Relaxed structures: R-3m RbErO2(10-14) on Fm-3m PbSe(110)

3 cells of RbErO2(10-14) on 3 of PbSe(110), with [20-2-1] along [1-1-2]; the film is strained by +3.6% and −0.7% in the plane and −0.4% along its normal. The learned potential PET-MAD placed the film on the substrate, for up to three pairs of terminations. DFT then relaxed up to 6 Å on each side of the interface, with the rest of the substrate held and the rest of the film rigid, and the same atoms of each slab alone.

The interface (24 Er, 48 O, 33 Pb, 24 Rb and 33 Se atoms), relaxed in r2SCAN+rVV10:
162
Lattice="4.3452 6.145 0 -8.6904 6.145 0 0 0 56" pbc="T T F"
Pb 0.002 0.197 6.612
Se -0.003 2.987 6.575
Pb -4.344 6.342 6.612
Pb 0.002 6.342 6.612
Se -4.348 9.132 6.575
Se -0.003 9.132 6.575
Pb -2.175 3.083 8.518
Pb 2.17 3.083 8.518
Se -6.516 6.138 8.543
Se -2.171 6.138 8.543
Se 2.174 6.138 8.543
Pb -2.175 9.228 8.518
Pb 0.001 0.026 10.926
Se 0.002 3.039 10.927
Pb -4.344 6.171 10.926
Pb 0.001 6.171 10.926
Se -4.343 9.184 10.927
Se 0.002 9.185 10.927
Pb -2.173 3.072 13.008
Pb 2.173 3.073 13.008
Se -6.518 6.145 13.008
Se -2.173 6.145 13.008
Se 2.173 6.145 13.008
Pb -2.173 9.217 13.008
Pb 0 0 15.181
Se -4.345 3.072 15.181
Se 0 3.072 15.181
Pb -4.345 6.145 15.181
Pb 0 6.145 15.181
Se -4.345 9.217 15.181
Pb -2.173 3.072 17.353
Pb 2.173 3.073 17.353
Se -6.518 6.145 17.353
Se -2.173 6.145 17.353
Se 2.173 6.145 17.353
Pb -2.173 9.217 17.353
Pb 0 0 19.526
Se -4.345 3.072 19.526
Se 0 3.072 19.526
Pb -4.345 6.145 19.526
Pb 0 6.145 19.526
Se -4.345 9.217 19.526
Pb -2.173 3.072 21.698
Pb 2.173 3.073 21.698
Se -6.518 6.145 21.698
Se -2.173 6.145 21.698
Se 2.173 6.145 21.698
Pb -2.173 9.217 21.698
Se -4.316 3.082 23.816
Se -0.018 3.115 23.798
Pb -4.326 6.119 23.805
Pb 0.026 6.106 23.813
Pb 4.322 6.114 23.838
Se -4.307 9.212 23.835
Se -6.554 6.147 25.924
Pb -6.496 9.206 25.969
Se 2.155 6.13 26.129
Pb -2.258 3.03 26.21
Pb -1.963 9.213 26.234
Se -2.203 6.155 26.394
Pb -4.27 12.148 27.816
Se -4.32 9.29 27.913
Se 0.033 2.85 28.157
Se -4.172 3.364 28.344
Pb -4.388 6.352 28.333
Pb -0.308 5.508 28.553
O -3.779 6.74 30.653
O -0.9 4.903 30.774
Rb 2.191 5.874 30.884
Rb -1.006 7.928 30.926
Rb -3.767 9.921 31.004
Er -0.101 2.713 31.244
Er -3.162 4.598 31.189
O -6.601 8.965 31.243
Er -6.008 6.856 31.357
O -2.426 2.497 31.505
O -5.423 4.596 31.53
O -8.236 6.649 31.463
O -0.222 2.659 33.441
O -3.111 4.695 33.367
O -5.985 6.755 33.479
Rb -0.291 5.601 33.562
Rb -3.191 7.628 33.629
Er -2.506 2.457 33.693
Er -5.418 4.499 33.713
Er -8.329 6.567 33.725
Rb -6.118 9.699 33.751
O 2.463 6.412 33.956
O -0.459 8.457 33.96
O -3.35 10.521 33.968
O -2.552 2.441 35.968
O -5.449 4.489 35.968
O -8.346 6.538 35.968
Rb 0.247 3.281 36.223
Rb -2.65 5.329 36.223
Er 2.417 6.355 36.223
Rb -5.547 7.378 36.223
Er -0.48 8.404 36.223
Er -3.377 10.452 36.223
O 0.142 6.17 36.476
O -2.755 8.218 36.476
O -5.652 10.266 36.476
O 2.354 6.308 38.488
O -0.543 8.356 38.488
O -3.439 10.404 38.488
Rb -2.089 3.051 38.742
Rb -4.986 5.099 38.742
Er 0.081 6.125 38.742
Rb -7.882 7.147 38.742
Er -2.816 8.173 38.742
Er -5.713 10.222 38.742
O 0.703 3.891 38.995
O -2.193 5.939 38.995
O -5.09 7.988 38.995
O 0.019 6.077 41.007
O -2.878 8.126 41.007
O -5.775 10.174 41.007
Er 0.642 3.846 41.261
Er -2.254 5.895 41.261
Rb 2.818 6.917 41.261
Er -5.151 7.943 41.261
Rb -0.079 8.965 41.261
Rb -2.976 11.014 41.261
O -1.632 3.661 41.515
O -4.529 5.709 41.515
O -7.426 7.757 41.515
O 0.58 3.799 43.526
O -2.317 5.847 43.526
O -5.214 7.895 43.526
Er -1.693 3.616 43.78
Er -4.59 5.664 43.78
Rb 0.482 6.687 43.781
Er -7.487 7.713 43.78
Rb -2.414 8.735 43.781
Rb -5.311 10.783 43.781
O -1.071 1.382 44.034
O -3.967 3.43 44.034
O -6.864 5.479 44.034
O -1.716 3.561 46.083
O -4.613 5.609 46.083
O -7.51 7.658 46.083
Er -1.092 1.373 46.366
Er -3.989 3.421 46.366
Rb 1.014 4.35 46.368
Er -6.886 5.469 46.366
Rb -1.883 6.398 46.368
Rb -4.78 8.447 46.368
O 0.92 7.29 46.579
O -1.977 9.338 46.579
O -4.874 11.387 46.579
O -1.175 1.256 48.629
O -4.072 3.304 48.629
O -6.969 5.353 48.629
Er 0.824 7.153 48.743
Er -2.073 9.201 48.743
Er -4.97 11.25 48.743
O 1.485 5.018 49.011
O -1.412 7.066 49.011
O -4.309 9.115 49.011
Rb -1.323 4.119 49.303
Rb -4.22 6.167 49.303
Rb -7.116 8.215 49.303

The strained slab of R-3m RbErO2(10-14) alone (24 Er, 48 O and 24 Rb atoms), relaxed in r2SCAN+rVV10:
96
Lattice="4.3452 6.145 0 -8.6904 6.145 0 0 0 32" pbc="T T F"
Rb -3.763 9.914 6.848
Rb 2.031 5.817 6.851
Rb -0.866 7.865 6.85
O -0.812 4.87 7.098
O -3.709 6.918 7.098
O -6.606 8.966 7.098
Er -0.134 2.757 7.364
Er -3.031 4.805 7.364
Er -5.928 6.854 7.364
O -2.463 2.535 7.46
O -5.36 4.583 7.46
O -8.257 6.632 7.46
O -0.227 2.625 9.481
O -3.124 4.674 9.481
O -6.021 6.722 9.481
Er -2.544 2.421 9.699
Er -5.441 4.47 9.699
Rb -0.305 5.584 9.702
Er -8.337 6.518 9.699
Rb -3.202 7.633 9.702
Rb -6.098 9.681 9.701
O 2.436 6.391 9.956
O -0.461 8.44 9.956
O -3.357 10.488 9.956
O -2.565 2.416 11.97
O -5.462 4.465 11.97
O -8.358 6.513 11.97
Rb 0.234 3.256 12.225
Rb -2.662 5.304 12.225
Er 2.404 6.33 12.225
Rb -5.559 7.353 12.225
Er -0.493 8.379 12.225
Er -3.389 10.427 12.225
O 0.13 6.144 12.478
O -2.767 8.193 12.478
O -5.664 10.241 12.478
O 2.342 6.283 14.49
O -0.555 8.331 14.49
O -3.452 10.379 14.49
Rb -2.101 3.026 14.744
Rb -4.998 5.074 14.744
Er 0.069 6.1 14.744
Rb -7.895 7.122 14.744
Er -2.828 8.148 14.744
Er -5.725 10.197 14.744
O 0.691 3.866 14.998
O -2.206 5.914 14.998
O -5.103 7.963 14.998
O 0.006 6.052 17.009
O -2.89 8.101 17.009
O -5.787 10.149 17.009
Er 0.63 3.821 17.263
Er -2.267 5.87 17.263
Rb 2.806 6.892 17.264
Er -5.163 7.918 17.263
Rb -0.091 8.94 17.264
Rb -2.988 10.989 17.264
O -1.644 3.636 17.517
O -4.541 5.684 17.517
O -7.438 7.732 17.517
O 0.568 3.774 19.528
O -2.329 5.822 19.528
O -5.226 7.87 19.528
Er -1.705 3.591 19.783
Er -4.602 5.639 19.783
Rb 0.47 6.662 19.783
Er -7.499 7.688 19.783
Rb -2.427 8.71 19.783
Rb -5.323 10.758 19.783
O -1.083 1.357 20.036
O -3.98 3.405 20.036
O -6.877 5.454 20.036
O -1.729 3.536 22.085
O -4.625 5.584 22.085
O -7.522 7.633 22.085
Er -1.105 1.348 22.368
Er -4.002 3.396 22.368
Rb 1.002 4.325 22.37
Er -6.898 5.444 22.368
Rb -1.895 6.373 22.37
Rb -4.792 8.422 22.37
O 0.907 7.265 22.581
O -1.99 9.313 22.581
O -4.886 11.362 22.581
O -1.188 1.231 24.631
O -4.084 3.279 24.631
O -6.981 5.328 24.631
Er 0.811 7.128 24.745
Er -2.086 9.176 24.745
Er -4.982 11.225 24.745
O 1.472 4.993 25.013
O -1.425 7.041 25.013
O -4.321 9.09 25.013
Rb -1.335 4.093 25.305
Rb -4.232 6.142 25.305
Rb -7.129 8.19 25.305
